Relaxed structures from a DFT study of an O vacancy holding one H in amorphous Ga-Zn oxide (Ga:Zn = 1:2)

They can include metastable forms and reference structures, such as a clean host or a free molecule. Learned potentials proposed many of the starting structures, and made any amorphous part.

A periodic cell (Ga24HO83Zn48, charge +1), relaxed in r2SCAN:
156
Lattice="12.5613 0 0 0 12.5613 0 0 0 12.5613" pbc="T T T"
O 11.21 3.057 0.039
Zn 10.725 8.946 0.031
O 4.673 2.625 0.051
Zn 0.421 4.005 0.118
O 5.41 11.913 0.226
Ga 7 10.999 0.258
O 2.213 12.13 0.349
Zn 6.35 3.539 0.475
O 6.531 9.241 0.485
O 7.531 1.728 0.588
O 2.935 9.437 0.626
O 11.306 10.817 0.774
Ga 8.873 6.31 0.868
O 0.61 7.746 0.976
O 10.378 7.322 1.105
O 9.09 4.424 1.183
Zn 4.725 8.998 1.179
Zn 3.231 2.587 1.328
O 8.227 11.556 1.501
Zn 3.915 11.874 1.464
Zn 0.723 11.636 1.56
Zn 10.813 3.732 1.801
O 12.348 5.018 1.829
Ga 11.936 6.827 1.985
O 4.572 7.295 1.974
Ga 9.985 11.385 1.958
O 6.316 4.398 2.144
Zn 6.063 6.289 2.119
Zn 1.756 8.878 2.077
Ga 7.912 0.89 2.212
O 9.905 0.662 2.398
O 0.334 0.793 2.477
O 7.962 6.541 2.482
O 3.533 0.931 2.606
O 4.45 10.38 2.64
Ga 8.05 4.327 2.802
O 2.168 3.154 2.952
O 6.472 0.101 3.125
O 1.245 10.666 3.138
O 7.948 2.491 3.319
Ga 11.328 1.21 3.42
Ga 1.868 1.318 3.368
Zn 0.473 4.204 3.472
O 10.408 10.476 3.482
O 11.391 3.049 3.6
Zn 3.924 7.346 3.744
O 12.098 7.384 3.701
Ga 5.844 11.018 3.678
O 2.198 8.185 3.856
Zn 4.905 0.918 4.017
Zn 3.151 4.25 4.216
O 9.149 4.876 4.206
O 7.059 9.786 4.229
Zn 2.978 10.34 4.196
Zn 12.179 11.018 4.24
O 4.483 5.559 4.34
Zn 8.677 6.75 4.343
O 1.464 5.206 4.744
Zn 8.924 10.303 4.687
Ga 1.038 7.011 4.859
O 4.504 11.648 4.871
O 11.418 0.258 4.998
O 1.709 1.011 5.139
Ga 7.466 2.481 5.102
Zn 10.233 3.607 5.179
Zn 11.273 8.437 5.153
O 4.613 8.551 5.243
O 6.912 6.842 5.254
O 9.343 8.392 5.362
Ga 6.416 8.585 5.439
O 5.873 1.664 5.451
Ga 5.691 5.552 5.676
O 12.258 9.963 5.835
O 9.053 2.207 5.93
O 6.796 4.097 6.031
O 3.447 3.468 6.076
O 8.521 11.479 6.129
Zn 9.682 0.382 6.239
O 12.115 6.987 6.254
O 2.206 7.223 6.444
O 2.683 10.249 6.365
Zn 12.504 0.817 6.532
Ga 2.56 1.923 6.472
Ga 3.455 8.54 6.663
Zn 5.227 2.822 6.789
O 11.175 4.081 6.832
Zn 2.792 5.31 6.791
Zn 4.223 11.638 6.756
O 9.143 6.308 7.123
Ga 0.953 10.307 7.089
Ga 10.948 5.868 7.18
Ga 8.821 8.142 7.16
O 7.068 8.846 7.186
O 4.734 5.713 7.308
Zn 7.977 4.814 7.423
O 3.599 0.783 7.514
Zn 7.314 11.048 7.511
O 1.102 2.073 7.589
O 10.819 0.98 7.737
O 0.663 11.946 7.914
Zn 0.699 7.098 7.954
Zn 0.278 3.747 8.063
O 1.513 5.222 8.243
O 5.565 11.503 8.186
Zn 10.146 2.729 8.31
O 4.249 8.536 8.31
O 0.986 9.021 8.441
O 5.473 3.06 8.641
Zn 6.009 7.694 8.607
O 9.535 8.757 8.709
Zn 1.907 0.623 8.839
O 8.55 3.664 8.766
O 11.554 6.391 8.843
H 8.426 11.197 8.806
Ga 5.097 4.846 8.946
Zn 11.545 12.368 9.024
Zn 4.83 0.822 9.14
O 6.692 5.873 9.215
O 11.643 3.336 9.531
Zn 2.747 8.857 9.559
Zn 5.252 10.239 9.636
Zn 7.196 2.694 9.667
Zn 12.338 9.514 9.86
Zn 10.21 7.44 9.99
Ga 9.059 10.167 9.966
Zn 2.098 5.562 10.088
O 6.475 8.825 10.105
O 10.836 10.887 10.053
O 3.1 1.248 10.221
O 3.823 4.735 10.236
O 6.391 1.05 10.286
Zn 11.373 5.039 10.348
O 3.486 10.499 10.311
Ga 7.869 5.409 10.647
O 2.103 7.44 10.614
O 0.021 0.565 10.721
O 9.452 1.712 10.739
Zn 8.214 0.378 10.809
O 9.64 5.777 10.86
Zn 11.371 2.048 10.962
Zn 3.513 3.03 11.037
O 11.718 8.135 11.099
O 7.88 11.17 11.19
O 0.785 10.33 11.296
O 7.323 3.821 11.361
O 0.489 5.456 11.38
O 9.111 8.852 11.378
Zn 1.712 1.018 11.675
Ga 7.318 8.364 11.652
Zn 11.895 11.563 11.652
Ga 0.69 7.317 11.752
Ga 2.49 10.554 11.835
Zn 5.792 1.089 12.155
O 7.48 6.581 12.168
Zn 9.011 2.896 12.258
O 1.931 2.828 12.406

A periodic cell (Ga24HO83Zn48, charge +1), relaxed in HSE06:
156
Lattice="12.5613 0 0 0 12.5613 0 0 0 12.5613" pbc="T T T"
O 11.19 3.061 0.032
Zn 10.725 8.938 0.033
O 4.679 2.628 0.053
Zn 0.412 4.002 0.108
O 5.427 11.923 0.231
Ga 7.011 11.01 0.258
O 2.214 12.127 0.342
Zn 6.353 3.537 0.482
O 6.538 9.257 0.489
O 7.528 1.745 0.604
O 2.94 9.452 0.637
O 11.299 10.825 0.774
Ga 8.861 6.331 0.921
O 0.611 7.734 0.973
O 10.38 7.321 1.119
O 9.083 4.449 1.206
Zn 4.73 8.997 1.184
Zn 3.233 2.587 1.325
O 8.238 11.573 1.491
Zn 3.923 11.874 1.458
Zn 0.737 11.642 1.567
Zn 10.808 3.749 1.792
O 12.346 5.021 1.82
Ga 11.941 6.827 1.987
O 4.566 7.296 1.975
Ga 9.989 11.395 1.959
O 6.325 4.411 2.143
Zn 6.059 6.293 2.121
Zn 1.76 8.866 2.076
Ga 7.913 0.887 2.213
O 9.908 0.667 2.404
O 0.343 0.796 2.483
O 7.944 6.585 2.505
O 3.536 0.933 2.604
O 4.456 10.384 2.644
Ga 8.044 4.311 2.81
O 2.178 3.153 2.952
O 6.487 0.083 3.132
O 1.246 10.662 3.138
O 7.926 2.485 3.319
Ga 11.335 1.213 3.414
Ga 1.877 1.322 3.364
Zn 0.482 4.199 3.45
O 10.4 10.489 3.482
O 11.393 3.049 3.587
Zn 3.924 7.343 3.748
O 12.103 7.38 3.7
Ga 5.846 11.008 3.683
O 2.197 8.176 3.856
Zn 4.919 0.899 4.016
Zn 3.145 4.26 4.225
O 9.129 4.873 4.208
O 7.051 9.779 4.247
Zn 2.979 10.342 4.195
Zn 12.175 11.014 4.242
O 4.489 5.559 4.345
Zn 8.658 6.749 4.356
O 1.458 5.207 4.727
Zn 8.919 10.294 4.695
Ga 1.04 7.004 4.852
O 4.512 11.639 4.874
O 11.43 0.264 4.986
O 1.725 1.017 5.13
Ga 7.46 2.472 5.103
Zn 10.234 3.602 5.165
Zn 11.278 8.433 5.157
O 6.909 6.844 5.291
O 4.614 8.542 5.253
O 9.349 8.389 5.375
O 5.868 1.67 5.453
Ga 6.411 8.584 5.458
Ga 5.687 5.553 5.683
O 12.269 9.96 5.835
O 9.055 2.197 5.897
O 6.791 4.096 6.019
O 3.44 3.47 6.077
O 8.526 11.477 6.136
Zn 9.69 0.379 6.227
O 12.117 6.979 6.244
O 2.208 7.218 6.436
O 2.686 10.242 6.37
Zn 12.507 0.809 6.531
Ga 2.56 1.926 6.464
Ga 3.451 8.536 6.661
Zn 5.226 2.844 6.782
O 11.173 4.092 6.818
Zn 2.799 5.314 6.809
Zn 4.224 11.643 6.758
O 9.147 6.31 7.127
Ga 0.959 10.301 7.089
Ga 10.949 5.872 7.174
Ga 8.815 8.14 7.161
O 7.069 8.845 7.196
O 4.739 5.691 7.316
Zn 8.005 4.795 7.393
O 3.595 0.791 7.506
Zn 7.322 11.047 7.522
O 1.103 2.077 7.575
O 10.826 0.963 7.729
Zn 0.696 7.099 7.938
O 0.673 11.941 7.908
Zn 0.273 3.748 8.051
O 1.51 5.224 8.245
O 5.566 11.504 8.19
Zn 10.155 2.713 8.303
O 4.241 8.518 8.305
O 0.992 9.02 8.439
O 5.464 3.061 8.641
Zn 6.006 7.699 8.63
O 8.536 3.607 8.705
O 9.52 8.764 8.707
Zn 1.915 0.637 8.819
O 11.558 6.4 8.827
H 8.438 11.232 8.831
Ga 5.096 4.842 8.96
Zn 11.563 12.361 9.02
Zn 4.827 0.842 9.135
O 6.665 5.877 9.259
O 11.64 3.337 9.52
Zn 2.753 8.844 9.563
Zn 5.248 10.247 9.643
Zn 7.186 2.716 9.67
Zn 12.352 9.503 9.871
Zn 10.21 7.445 9.98
Ga 9.071 10.162 9.972
O 10.843 10.877 10.041
Zn 2.097 5.566 10.09
O 6.462 8.826 10.126
O 3.094 1.252 10.216
O 3.813 4.727 10.236
O 6.39 1.057 10.283
Zn 11.364 5.045 10.325
O 3.486 10.479 10.328
O 2.098 7.437 10.627
Zn 8.2 0.357 10.728
O 0.009 0.567 10.727
O 9.448 1.688 10.732
Ga 7.846 5.438 10.682
O 9.619 5.776 10.793
Zn 11.357 2.051 10.953
Zn 3.507 3.029 11.051
O 11.718 8.126 11.102
O 7.892 11.16 11.192
O 0.783 10.332 11.303
O 7.336 3.831 11.367
O 0.478 5.451 11.373
O 9.113 8.853 11.38
Zn 11.885 11.554 11.643
Zn 1.709 1.014 11.666
Ga 7.324 8.382 11.661
Ga 0.683 7.303 11.754
Ga 2.485 10.548 11.841
Zn 5.808 1.097 12.157
Zn 9.007 2.875 12.248
O 7.497 6.603 12.194
O 1.925 2.821 12.411

A periodic cell (Ga24HO83Zn48, net moment 1 μB), relaxed in r2SCAN:
156
Lattice="12.5613 0 0 0 12.5613 0 0 0 12.5613" pbc="T T T"
O 4.735 2.601 0.035
Zn 0.537 4.107 0.155
Ga 6.979 10.858 0.241
Zn 6.511 3.409 0.348
O 5.393 11.789 0.318
O 6.526 9.101 0.45
O 2.188 12.074 0.385
O 7.647 1.582 0.544
Ga 9.025 6.202 0.602
O 2.96 9.521 0.693
O 11.323 10.852 0.711
O 0.632 7.803 0.942
O 10.457 7.303 0.993
O 9.22 4.35 1.096
Zn 4.722 8.929 1.197
Zn 3.35 2.635 1.39
O 8.266 11.478 1.415
Zn 0.637 11.602 1.545
Zn 3.839 11.683 1.515
Zn 10.909 3.702 1.803
O 12.412 5.038 1.826
Zn 6.212 6.3 1.909
Ga 11.976 6.847 1.949
O 4.64 7.206 1.949
Ga 10.008 11.336 1.949
O 6.406 4.382 1.963
Zn 1.756 8.884 2.114
Ga 7.983 0.867 2.242
O 8.111 6.476 2.281
O 9.935 0.608 2.42
O 0.366 0.795 2.434
O 3.556 0.869 2.527
Ga 8.133 4.38 2.67
O 4.56 10.28 2.723
O 2.238 3.121 2.979
O 1.314 10.662 3.113
O 6.567 0.085 3.16
O 8.003 2.539 3.226
Ga 1.91 1.27 3.351
Ga 11.377 1.154 3.456
Zn 0.525 4.167 3.454
O 10.462 10.452 3.481
O 11.447 3.007 3.572
Zn 4.01 7.275 3.73
O 12.153 7.408 3.662
O 2.278 8.144 3.844
Ga 5.904 11.032 3.75
Zn 4.908 0.916 3.936
O 9.26 4.898 4.085
Zn 8.713 6.754 4.221
Zn 3.043 10.296 4.229
Zn 12.268 11.031 4.252
Zn 3.127 4.162 4.369
O 4.426 5.509 4.438
O 7.171 9.968 4.506
O 1.443 5.192 4.729
Ga 1.087 6.997 4.839
Zn 9.058 10.395 4.798
O 6.871 6.853 4.88
O 4.551 11.691 4.887
O 11.572 0.192 4.978
Ga 7.449 2.648 4.995
O 1.839 0.968 5.112
Zn 10.268 3.607 5.109
Zn 11.292 8.418 5.118
O 5.808 1.915 5.225
O 4.677 8.543 5.233
O 9.366 8.429 5.379
Ga 6.489 8.55 5.452
Ga 5.771 5.563 5.627
O 12.373 9.877 5.767
O 9.012 2.283 5.852
O 6.941 4.207 5.98
O 3.355 3.48 6.237
O 12.15 6.97 6.225
O 2.751 10.23 6.347
O 2.249 7.21 6.437
Ga 2.48 1.864 6.547
Ga 3.509 8.526 6.64
Zn 9.227 0.546 6.652
Zn 12.372 0.622 6.687
O 11.263 4.058 6.769
Zn 4.258 11.678 6.774
Zn 5.103 2.517 6.851
Zn 2.917 5.351 6.864
O 9.197 6.235 7.026
Ga 10.991 5.84 7.125
Ga 1.004 10.304 7.056
Ga 8.857 8.056 7.174
O 7.059 8.438 7.194
O 4.883 5.787 7.329
O 3.847 0.95 7.387
Zn 7.983 4.784 7.477
O 1.043 2.009 7.661
O 10.809 1.072 7.765
Zn 0.704 7.096 7.927
O 0.753 11.898 7.862
Zn 0.409 3.771 8.055
Zn 10.299 2.905 8.192
O 1.578 5.281 8.287
O 4.19 8.497 8.336
O 8.261 0.701 8.426
O 0.908 9.013 8.422
O 5.287 11.497 8.442
O 5.732 3.039 8.545
Zn 5.96 7.513 8.547
O 9.645 8.663 8.699
H 8.082 10.592 8.685
O 11.559 6.319 8.818
O 8.728 3.792 8.918
Ga 5.245 4.752 8.893
Zn 1.384 0.643 9.148
Zn 7.058 11.927 9.065
O 6.842 5.745 9.17
Zn 10.05 0.204 9.3
Zn 4.52 0.626 9.283
Zn 7.397 2.323 9.375
O 11.74 3.368 9.525
Zn 2.609 8.913 9.498
Zn 5.101 9.961 9.62
Zn 12.184 9.674 9.732
Zn 10.249 7.355 9.994
Ga 8.962 10.032 9.952
O 10.618 10.995 10.025
O 3.915 4.697 10.144
Zn 2.236 5.646 10.108
O 6.366 8.62 10.111
O 2.974 1.301 10.24
O 6.273 0.904 10.343
O 3.401 10.484 10.341
Zn 11.501 5.05 10.385
Ga 8.083 5.097 10.458
O 2.188 7.498 10.676
O 0.244 0.619 10.822
Zn 11.611 2.086 10.946
O 9.765 1.302 10.968
Zn 3.538 3.056 11.033
O 9.752 5.723 11.028
O 11.718 8.191 11.008
O 7.771 11.214 11.127
O 0.694 10.322 11.247
O 7.575 3.541 11.286
O 0.579 5.526 11.385
O 9.032 8.788 11.38
Zn 8.13 0.496 11.519
Zn 11.841 11.648 11.506
Ga 7.255 8.148 11.614
Ga 0.696 7.411 11.706
Ga 2.392 10.521 11.839
Zn 1.814 1.08 11.9
Zn 5.531 0.931 12.131
O 7.493 6.373 12.051
Zn 9.271 2.889 12.196
O 2.039 2.931 12.471
Zn 10.736 8.972 12.532
O 11.338 3.108 12.556

A periodic cell (Ga24HO83Zn48, net moment 1 μB), relaxed in HSE06:
156
Lattice="12.5613 0 0 0 12.5613 0 0 0 12.5613" pbc="T T T"
O 4.741 2.609 0.04
Zn 0.54 4.107 0.151
Ga 6.983 10.864 0.236
Zn 6.511 3.421 0.346
O 5.405 11.797 0.321
O 6.529 9.112 0.443
O 2.186 12.069 0.376
O 7.637 1.58 0.549
Ga 9.008 6.221 0.64
O 2.962 9.528 0.702
O 11.318 10.861 0.712
O 0.631 7.793 0.939
O 10.455 7.302 1.001
O 9.221 4.37 1.107
Zn 4.727 8.932 1.203
Zn 3.352 2.639 1.391
O 8.278 11.492 1.392
Zn 3.846 11.687 1.505
Zn 0.649 11.607 1.551
Zn 10.911 3.716 1.799
O 12.414 5.041 1.822
Zn 6.202 6.294 1.914
Ga 11.977 6.847 1.949
Ga 10.01 11.344 1.949
O 6.415 4.389 1.963
O 4.64 7.213 1.954
Zn 1.76 8.874 2.115
Ga 7.984 0.869 2.245
O 8.1 6.491 2.298
O 9.935 0.611 2.427
O 0.375 0.798 2.437
O 3.561 0.873 2.521
Ga 8.132 4.377 2.673
O 4.564 10.289 2.727
O 2.243 3.119 2.982
O 1.314 10.655 3.113
O 6.587 0.069 3.171
O 7.99 2.541 3.224
Ga 1.921 1.272 3.344
Ga 11.385 1.157 3.449
Zn 0.531 4.161 3.439
O 10.453 10.463 3.48
O 11.444 3.005 3.566
Zn 4.009 7.269 3.735
O 12.152 7.403 3.659
O 2.274 8.128 3.843
Ga 5.912 11.022 3.756
Zn 4.919 0.894 3.936
O 9.244 4.894 4.088
Zn 8.696 6.75 4.233
Zn 3.047 10.307 4.229
Zn 12.265 11.027 4.256
Zn 3.119 4.165 4.38
O 4.428 5.504 4.443
O 7.169 9.954 4.511
O 1.436 5.189 4.719
Ga 1.087 6.987 4.83
Zn 9.058 10.396 4.812
O 6.863 6.853 4.904
O 4.571 11.681 4.896
O 11.604 0.204 4.965
Ga 7.437 2.655 4.99
O 1.889 0.957 5.097
Zn 10.257 3.594 5.102
Zn 11.299 8.416 5.12
O 5.791 1.943 5.206
O 4.677 8.537 5.243
O 9.373 8.428 5.389
Ga 6.484 8.549 5.463
Ga 5.765 5.559 5.634
O 8.996 2.272 5.836
O 12.37 9.879 5.774
O 6.94 4.211 5.979
O 3.337 3.477 6.242
O 12.15 6.96 6.213
O 2.749 10.225 6.347
O 2.248 7.204 6.431
Ga 2.477 1.856 6.542
Ga 3.501 8.522 6.636
Zn 9.199 0.543 6.654
Zn 12.353 0.612 6.7
Zn 5.085 2.522 6.842
O 11.249 4.065 6.764
Zn 4.26 11.682 6.78
Zn 2.921 5.351 6.88
O 9.2 6.242 7.038
Ga 10.989 5.843 7.118
Ga 1.006 10.303 7.054
Ga 8.858 8.062 7.176
O 7.063 8.436 7.199
O 4.885 5.773 7.337
O 3.846 0.953 7.386
Zn 7.983 4.791 7.475
O 1.038 2.006 7.644
O 10.787 1.068 7.76
Zn 0.703 7.094 7.909
O 0.76 11.896 7.856
Zn 0.406 3.769 8.043
Zn 10.3 2.907 8.191
O 1.578 5.277 8.291
O 4.183 8.488 8.329
O 8.251 0.684 8.427
O 0.912 9.012 8.416
O 5.731 3.04 8.533
O 5.285 11.498 8.454
Zn 5.963 7.517 8.556
O 9.648 8.667 8.696
H 8.083 10.574 8.685
O 11.569 6.323 8.8
O 8.716 3.783 8.908
Ga 5.248 4.744 8.9
Zn 1.376 0.651 9.143
Zn 7.051 11.924 9.101
O 6.835 5.74 9.182
Zn 10.036 0.201 9.296
Zn 4.528 0.64 9.281
Zn 7.393 2.314 9.357
O 11.742 3.366 9.517
Zn 2.606 8.897 9.5
Zn 5.082 9.954 9.614
Zn 12.193 9.666 9.738
Ga 8.973 10.033 9.949
Zn 10.259 7.357 9.98
O 10.62 10.996 10.02
O 3.918 4.689 10.146
Zn 2.243 5.645 10.109
O 6.35 8.616 10.124
O 2.974 1.305 10.233
O 6.271 0.918 10.351
Ga 8.09 5.095 10.449
Zn 11.507 5.054 10.363
O 3.39 10.459 10.354
O 2.183 7.49 10.684
O 0.24 0.625 10.821
Zn 11.607 2.091 10.944
O 9.767 1.31 10.96
Zn 3.543 3.052 11.046
O 9.753 5.723 10.98
O 11.721 8.185 11.011
O 7.771 11.226 11.123
O 7.59 3.557 11.298
O 0.69 10.321 11.252
O 0.576 5.52 11.381
O 9.028 8.806 11.38
Zn 8.153 0.499 11.539
Zn 11.84 11.646 11.5
Ga 7.26 8.158 11.613
Ga 0.692 7.397 11.709
Ga 2.385 10.511 11.845
Zn 1.819 1.073 11.886
Zn 5.56 0.944 12.148
O 7.516 6.391 12.057
Zn 9.28 2.913 12.185
O 2.04 2.923 12.476
Zn 10.732 8.967 12.529
O 11.333 3.114 12.553

A periodic cell (Ga24HO83Zn48, charge -1), relaxed in r2SCAN:
156
Lattice="12.5613 0 0 0 12.5613 0 0 0 12.5613" pbc="T T T"
Zn 0.418 4.029 0.053
O 4.72 2.748 0.162
Ga 6.885 11.033 0.3
O 2.2 12.096 0.434
Zn 6.452 3.642 0.513
O 6.541 9.237 0.539
O 5.357 12.024 0.508
O 7.563 1.794 0.693
O 2.991 9.476 0.685
O 11.361 10.858 0.731
Ga 8.939 6.382 0.884
O 10.485 7.367 0.927
O 0.706 7.715 0.932
O 9.124 4.527 1.221
Zn 4.752 8.94 1.253
Zn 3.28 2.663 1.419
O 8.281 11.586 1.359
Zn 0.651 11.568 1.563
Zn 3.819 11.793 1.616
Zn 10.794 3.713 1.687
O 12.331 5.007 1.715
Ga 11.968 6.845 1.897
Ga 10.002 11.355 1.923
O 4.638 7.226 2.032
Zn 1.788 8.86 2.089
O 6.446 4.551 2.182
Ga 7.964 0.859 2.253
Zn 6.281 6.491 2.316
O 9.927 0.627 2.413
O 8.121 6.936 2.42
O 0.356 0.74 2.519
O 3.557 0.916 2.688
Ga 8.137 4.239 2.8
O 4.465 10.316 2.755
O 2.145 3.093 2.987
O 1.275 10.635 3.148
O 6.593 0.033 3.212
Zn 0.45 4.168 3.343
Ga 11.348 1.187 3.433
Ga 1.884 1.258 3.44
O 8 2.466 3.378
O 11.368 3.031 3.493
O 10.396 10.492 3.488
O 12.065 7.339 3.638
Zn 3.9 7.205 3.766
O 2.183 8.079 3.825
Ga 5.886 10.976 3.758
Zn 4.982 0.887 4.035
O 9.214 4.925 4.132
Zn 12.196 11.022 4.241
Zn 8.737 6.794 4.265
O 7.097 9.74 4.285
Zn 3.027 10.286 4.258
Zn 3.03 4.128 4.38
O 4.359 5.443 4.474
O 1.34 5.13 4.683
Ga 1.013 6.933 4.818
Zn 8.934 10.305 4.775
O 6.809 6.747 4.858
O 4.597 11.659 4.948
O 11.426 0.256 5.021
Zn 10.293 3.658 5.095
Zn 11.308 8.444 5.106
O 1.686 0.962 5.207
Ga 7.512 2.574 5.177
O 4.609 8.493 5.2
O 9.382 8.37 5.338
O 5.91 1.769 5.399
Ga 6.416 8.458 5.393
Ga 5.736 5.465 5.643
O 12.317 9.94 5.806
O 9.143 2.274 5.934
O 6.937 4.152 6.067
Zn 9.676 0.406 6.151
O 3.346 3.394 6.209
O 12.138 6.991 6.209
O 8.542 11.489 6.215
O 2.745 10.195 6.303
O 2.22 7.122 6.383
Ga 2.5 1.795 6.616
Ga 3.45 8.464 6.62
Zn 12.47 0.625 6.687
O 11.273 4.054 6.754
Zn 4.425 11.602 6.839
Zn 5.099 2.516 6.906
Zn 2.917 5.29 6.861
O 9.195 6.197 7.039
Ga 11.005 5.838 7.117
Ga 8.852 8.024 7.109
O 7.061 8.432 7.127
Ga 1.031 10.287 7.062
O 4.835 5.737 7.308
O 3.858 0.865 7.441
Zn 7.946 4.825 7.602
O 10.77 0.952 7.731
O 1.059 1.989 7.724
Zn 0.766 7.085 7.922
Zn 7.658 11.481 7.947
O 0.777 11.883 7.888
Zn 10.162 2.788 8.06
Zn 0.35 3.743 8.064
O 1.589 5.202 8.271
O 4.185 8.399 8.255
O 5.638 11.512 8.344
O 1.092 8.987 8.407
H 7.911 0.621 8.52
O 5.556 3.128 8.604
Zn 5.96 7.689 8.595
O 9.737 8.657 8.55
O 8.624 3.582 8.84
O 11.645 6.318 8.775
Ga 5.164 4.866 8.942
Zn 1.455 0.616 9.183
O 6.81 5.795 9.224
Zn 4.68 0.624 9.286
Zn 10.441 12.541 9.272
O 11.613 3.304 9.454
Zn 7.158 2.657 9.634
Zn 2.914 8.902 9.598
Ga 9.044 10.108 9.62
Zn 12.423 9.62 9.742
Zn 10.328 7.419 9.899
Zn 5.595 10.434 10.021
O 10.867 10.85 10.031
Zn 2.19 5.597 10.099
Zn 7.872 0.185 10.208
O 3.894 4.725 10.248
O 6.256 8.603 10.224
O 3.023 1.255 10.26
Zn 11.404 4.998 10.298
O 6.151 1.205 10.45
O 3.667 10.509 10.419
O 2.175 7.47 10.62
Ga 7.964 5.375 10.688
O 0.195 0.642 10.813
O 9.579 1.091 10.777
O 9.722 5.81 10.775
Zn 11.41 2.014 10.852
O 11.777 8.204 10.994
Zn 3.604 3.007 11.063
O 7.169 11.178 11.064
O 0.878 10.354 11.238
O 0.508 5.476 11.324
O 9.053 9.014 11.253
O 7.494 3.746 11.397
Zn 11.968 11.586 11.544
Ga 0.713 7.358 11.691
Ga 7.326 8.389 11.654
Zn 1.806 1.066 11.881
Ga 2.56 10.569 11.86
Zn 9.035 2.547 12.118
O 7.583 6.594 12.147
Zn 5.817 1.136 12.337
Zn 10.679 9.018 12.409
O 1.97 2.903 12.478
O 11.094 3.016 12.472

A periodic cell (Ga24HO83Zn48, charge -1), relaxed in HSE06:
156
Lattice="12.5613 0 0 0 12.5613 0 0 0 12.5613" pbc="T T T"
Zn 0.427 4.031 0.053
O 4.725 2.743 0.165
Ga 6.885 11.03 0.317
O 2.2 12.096 0.428
Zn 6.457 3.628 0.502
O 6.541 9.237 0.544
O 5.367 12.027 0.528
O 7.569 1.79 0.693
O 2.99 9.491 0.697
O 11.357 10.875 0.728
Ga 8.934 6.395 0.905
O 10.481 7.371 0.948
O 0.701 7.708 0.93
O 9.131 4.547 1.236
Zn 4.748 8.939 1.258
Zn 3.284 2.659 1.422
O 8.288 11.591 1.358
Zn 0.655 11.576 1.564
Zn 3.818 11.79 1.615
Zn 10.8 3.726 1.678
O 12.337 5.011 1.714
Ga 11.971 6.845 1.901
Ga 10.005 11.367 1.921
O 4.627 7.224 2.026
Zn 1.785 8.852 2.091
O 6.455 4.547 2.163
Ga 7.964 0.859 2.254
Zn 6.265 6.471 2.273
O 9.926 0.632 2.419
O 8.097 6.947 2.423
O 0.359 0.743 2.528
O 3.554 0.915 2.689
Ga 8.136 4.238 2.797
O 4.468 10.317 2.764
O 2.154 3.091 2.992
O 1.27 10.632 3.143
O 6.605 0.02 3.217
Zn 0.459 4.16 3.334
Ga 11.351 1.191 3.43
Ga 1.888 1.262 3.44
O 7.985 2.47 3.37
O 11.37 3.031 3.488
O 10.392 10.505 3.484
O 12.077 7.344 3.635
Zn 3.908 7.201 3.769
O 2.189 8.074 3.826
Ga 5.886 10.971 3.764
Zn 4.993 0.872 4.031
O 9.2 4.925 4.131
Zn 12.191 11.02 4.244
Zn 8.711 6.792 4.266
O 7.088 9.739 4.302
Zn 3.025 10.277 4.259
Zn 3.029 4.138 4.387
O 4.375 5.435 4.468
O 1.342 5.136 4.667
Ga 1.019 6.931 4.811
Zn 8.93 10.299 4.775
O 6.809 6.753 4.898
O 11.433 0.262 5.013
O 4.607 11.656 4.953
Zn 10.287 3.655 5.086
Zn 11.311 8.436 5.111
O 1.698 0.97 5.202
Ga 7.504 2.585 5.169
O 4.611 8.484 5.211
O 9.385 8.367 5.344
O 5.895 1.801 5.378
Ga 6.412 8.461 5.41
Ga 5.733 5.464 5.65
O 12.326 9.934 5.805
O 9.134 2.27 5.907
Zn 9.68 0.412 6.139
O 6.937 4.157 6.066
O 3.33 3.399 6.212
O 12.139 6.979 6.2
O 8.549 11.491 6.214
O 2.748 10.185 6.305
O 2.22 7.118 6.378
Ga 2.495 1.799 6.613
Ga 3.446 8.457 6.62
Zn 12.468 0.62 6.691
O 11.267 4.061 6.747
Zn 4.414 11.614 6.842
Zn 5.085 2.528 6.896
Zn 2.917 5.292 6.878
O 9.198 6.204 7.047
Ga 11.002 5.84 7.113
Ga 8.849 8.024 7.107
O 7.064 8.442 7.137
Ga 1.035 10.283 7.059
O 4.835 5.718 7.314
O 3.857 0.878 7.434
Zn 7.951 4.824 7.601
O 10.768 0.945 7.724
O 1.058 1.993 7.717
Zn 0.763 7.085 7.907
Zn 7.645 11.484 7.933
O 0.801 11.884 7.87
Zn 10.176 2.786 8.056
Zn 0.348 3.746 8.06
O 1.587 5.206 8.279
O 4.179 8.377 8.252
O 5.634 11.517 8.348
O 1.092 8.987 8.402
H 7.93 0.627 8.532
O 5.559 3.125 8.598
Zn 5.963 7.696 8.603
O 9.725 8.654 8.551
O 8.627 3.568 8.818
O 11.647 6.318 8.764
Ga 5.169 4.857 8.947
Zn 1.443 0.627 9.18
O 6.803 5.789 9.238
Zn 10.381 12.528 9.25
Zn 4.685 0.646 9.28
O 11.617 3.304 9.453
Zn 7.163 2.661 9.624
Zn 2.92 8.891 9.601
Ga 9.055 10.099 9.628
Zn 12.434 9.613 9.752
Zn 10.339 7.417 9.888
Zn 5.59 10.435 10.028
O 10.875 10.848 10.014
Zn 2.198 5.603 10.103
Zn 7.861 0.171 10.24
O 3.896 4.72 10.245
O 6.255 8.602 10.234
O 3.023 1.263 10.255
Zn 11.403 5.001 10.289
O 3.661 10.492 10.434
O 6.16 1.209 10.452
O 2.174 7.47 10.634
Ga 7.961 5.385 10.698
O 9.715 5.811 10.743
O 0.197 0.648 10.812
O 9.583 1.083 10.774
Zn 11.408 2.012 10.849
O 11.78 8.196 10.998
Zn 3.603 3.01 11.077
O 7.153 11.169 11.084
O 0.873 10.354 11.247
O 0.506 5.473 11.324
O 9.052 9.024 11.262
O 7.511 3.75 11.393
Zn 11.959 11.588 11.525
Ga 0.711 7.347 11.694
Ga 7.328 8.402 11.658
Zn 1.809 1.063 11.869
Ga 2.551 10.563 11.866
Zn 9.037 2.535 12.11
O 7.599 6.607 12.151
Zn 5.817 1.13 12.337
Zn 10.681 9.01 12.412
O 1.976 2.897 12.485
O 11.096 3.017 12.47
